Relaxed structures: Im-3m Na(110) on Cmcm CaAg(010)

12 cells of Na(110) on 8 of CaAg(010), with [001] along [101]; the film is strained by +2.6% and −1.9% in the plane and +0.6% along its normal. The learned potential PET-MAD placed the film on the substrate, for up to three pairs of terminations. DFT then relaxed up to 6 Å on each side of the interface, with the rest of the substrate held and the rest of the film rigid, and the same atoms of each slab alone.

The interface (Ag48Ca48Na48), relaxed in r2SCAN+rVV10:
144
Lattice="-7.9589 9.3906 0 -11.9383 -4.6953 0 0 0 40.32" pbc="T T F"
Ca -11.936 -3.52 7.208
Ca -15.916 1.175 7.208
Ca -11.936 1.175 7.208
Ca -7.957 1.175 7.208
Ca -3.978 1.175 7.208
Ca -15.916 5.87 7.208
Ca -11.936 5.87 7.208
Ca -7.957 5.87 7.208
Ag -13.93 -1.172 7.983
Ag -9.95 -1.172 7.983
Ag -5.971 -1.172 7.983
Ag -17.909 3.523 7.983
Ag -13.93 3.523 7.983
Ag -9.95 3.523 7.983
Ag -5.971 3.523 7.983
Ag -9.95 8.218 7.983
Ag -9.948 -3.521 9.601
Ag -13.928 1.174 9.601
Ag -9.948 1.174 9.601
Ag -5.969 1.174 9.601
Ag -1.99 1.174 9.601
Ag -13.928 5.869 9.601
Ag -9.948 5.869 9.601
Ag -5.969 5.869 9.601
Ca -11.941 -1.174 10.364
Ca -7.962 -1.174 10.364
Ca -3.983 -1.174 10.364
Ca -15.921 3.521 10.364
Ca -11.941 3.521 10.364
Ca -7.962 3.521 10.364
Ca -3.983 3.521 10.364
Ca -7.962 8.216 10.364
Ca -9.949 -3.521 12.771
Ca -13.928 1.174 12.771
Ca -9.949 1.174 12.771
Ca -5.969 1.174 12.771
Ca -1.99 1.174 12.771
Ca -13.928 5.869 12.771
Ca -9.949 5.869 12.771
Ca -5.969 5.869 12.771
Ag -11.938 -1.174 13.547
Ag -7.959 -1.174 13.547
Ag -3.979 -1.174 13.547
Ag -15.918 3.522 13.547
Ag -11.938 3.522 13.547
Ag -7.959 3.522 13.547
Ag -3.979 3.522 13.547
Ag -7.959 8.217 13.547
Ag -11.938 -3.521 15.196
Ag -15.918 1.174 15.196
Ag -11.938 1.174 15.196
Ag -7.959 1.174 15.196
Ag -3.979 1.174 15.196
Ag -15.918 5.869 15.196
Ag -11.938 5.869 15.196
Ag -7.959 5.869 15.196
Ca -13.928 -1.174 15.972
Ca -9.949 -1.174 15.972
Ca -5.969 -1.174 15.972
Ca -17.907 3.522 15.972
Ca -13.928 3.522 15.972
Ca -9.949 3.522 15.972
Ca -5.969 3.522 15.972
Ca -9.949 8.217 15.972
Ca -11.932 -3.517 18.396
Ca -15.905 1.163 18.378
Ca -11.935 1.177 18.386
Ca -7.956 1.179 18.395
Ca -3.97 1.174 18.398
Ca -15.927 5.887 18.394
Ca -11.947 5.887 18.387
Ca -7.948 5.861 18.384
Ag -9.965 -1.163 19.148
Ag -5.998 -1.156 19.128
Ag -17.903 3.518 19.113
Ag -13.935 3.538 19.106
Ag -9.939 3.538 19.116
Ag -5.927 3.511 19.131
Ag -9.944 8.216 19.116
Ag -13.909 -1.184 19.151
Ag -13.922 1.176 20.846
Ag -9.953 -3.518 20.88
Ag -9.963 1.195 20.878
Ag -5.958 1.177 20.898
Ag -1.962 1.159 20.887
Ag -13.957 5.889 20.892
Ag -9.947 5.868 20.882
Ag -5.95 5.855 20.852
Ca -4.002 -1.184 21.435
Ca -15.921 3.515 21.437
Ca -7.923 3.52 21.445
Ca -11.94 3.553 21.431
Ca -7.957 8.181 21.438
Ca -11.941 -1.165 21.549
Ca -7.995 -1.141 21.5
Ca -3.939 3.508 21.519
Na -17.085 1.461 24.032
Na -13.474 1.802 24.036
Na -10.693 -4.094 24.085
Na -15.18 5.612 24.096
Na -11.854 5.809 24.144
Na -8.57 5.903 24.104
Na -2.38 0.12 24.188
Na -9.728 2.227 24.156
Na -6.138 -0.41 24.4
Na -5.88 2.752 24.405
Na -13.898 -1.414 24.601
Na -9.991 -0.912 24.599
Na -17.905 3.309 27.062
Na -14.277 3.678 27.068
Na -10.678 4.061 27.124
Na -9.562 7.614 27.144
Na -12.393 -2.989 27.25
Na -15.451 0.212 27.196
Na -11.743 0.587 27.209
Na -7.963 0.968 27.213
Na -4.189 1.34 27.226
Na -7.11 4.493 27.181
Na -13.141 7.201 27.236
Na -8.748 -2.611 27.267
Na -13.906 -1.39 30.138
Na -10.259 -0.998 30.138
Na -6.611 -0.607 30.138
Na -2.963 -0.216 30.138
Na -16.559 1.741 30.138
Na -12.912 2.132 30.138
Na -9.264 2.523 30.138
Na -5.616 2.914 30.138
Na -19.212 4.871 30.138
Na -15.565 5.262 30.138
Na -11.917 5.653 30.138
Na -8.269 6.045 30.138
Na -12.58 -2.951 33.111
Na -8.932 -2.559 33.111
Na -15.233 0.179 33.111
Na -11.585 0.571 33.111
Na -7.937 0.962 33.111
Na -4.289 1.353 33.111
Na -17.886 3.31 33.111
Na -14.238 3.701 33.111
Na -10.59 4.092 33.111
Na -6.942 4.484 33.111
Na -13.243 7.222 33.111
Na -9.595 7.614 33.111

The strained slab of Im-3m Na(110) alone (Na48), relaxed in r2SCAN+rVV10:
48
Lattice="-7.9589 9.3906 0 -11.9383 -4.6953 0 0 0 22.4" pbc="T T F"
Na -13.911 -1.389 6.772
Na -10.256 -1.005 6.769
Na -6.608 -0.611 6.769
Na -2.965 -0.219 6.765
Na -16.559 1.738 6.773
Na -12.916 2.134 6.768
Na -9.266 2.517 6.761
Na -5.614 2.914 6.771
Na -19.217 4.863 6.77
Na -15.565 5.259 6.77
Na -11.914 5.652 6.761
Na -8.271 6.038 6.764
Na -12.577 -2.952 9.7
Na -8.931 -2.57 9.702
Na -15.234 0.173 9.702
Na -11.586 0.569 9.697
Na -7.941 0.956 9.697
Na -4.286 1.346 9.7
Na -17.885 3.306 9.702
Na -14.244 3.69 9.7
Na -10.595 4.086 9.694
Na -6.939 4.484 9.699
Na -13.243 7.212 9.697
Na -9.591 7.61 9.695
Na -13.906 -1.39 12.666
Na -10.259 -0.998 12.666
Na -6.611 -0.607 12.666
Na -2.963 -0.216 12.666
Na -16.559 1.741 12.666
Na -12.912 2.132 12.666
Na -9.264 2.523 12.666
Na -5.616 2.914 12.666
Na -19.212 4.871 12.666
Na -15.565 5.262 12.666
Na -11.917 5.653 12.666
Na -8.269 6.045 12.666
Na -12.58 -2.951 15.639
Na -8.932 -2.559 15.639
Na -15.233 0.179 15.639
Na -11.585 0.571 15.639
Na -7.937 0.962 15.639
Na -4.289 1.353 15.639
Na -17.886 3.31 15.639
Na -14.238 3.701 15.639
Na -10.59 4.092 15.639
Na -6.942 4.484 15.639
Na -13.243 7.222 15.639
Na -9.595 7.614 15.639
